Relaxed point defects in Ga3PdNi2 (Cmmm)

Each is one defect in a periodic cell, named by the atoms that it adds and removes. Nearby atoms may have rearranged, and its site needn't be the most stable one. Unless it was free, the lattice is the bulk crystal's, which may come from another functional.

One interstitial He atom (Ga9HeNi6Pd3), relaxed in r2SCAN with the lattice free:
19
Lattice="-2.5257 4.4508 -4.0446 2.5257 4.4511 4.0435 10.0984 0 4.0459" pbc="T T T"
Ni 1.319 2.265 0.067
Ni 3.845 2.265 0.089
Pd 0.058 4.49 0.082
Ga 2.583 4.49 0.078
Pd 5.108 4.49 0.071
Ni 1.319 6.714 0.067
Ni 3.845 6.714 0.088
Ga 2.576 1.671 2.097
Ga 7.633 1.667 2.1
Ga 5.115 2.858 2.101
He 7.631 4.49 2.099
Ga 5.116 6.123 2.101
Ga 2.577 7.31 2.097
Ga 7.633 7.313 2.1
Ga 2.585 4.49 3.894
Ni 8.894 2.264 4.123
Pd 5.108 4.49 4.121
Ni 8.894 6.715 4.122
Ga 7.631 4.49 4.346
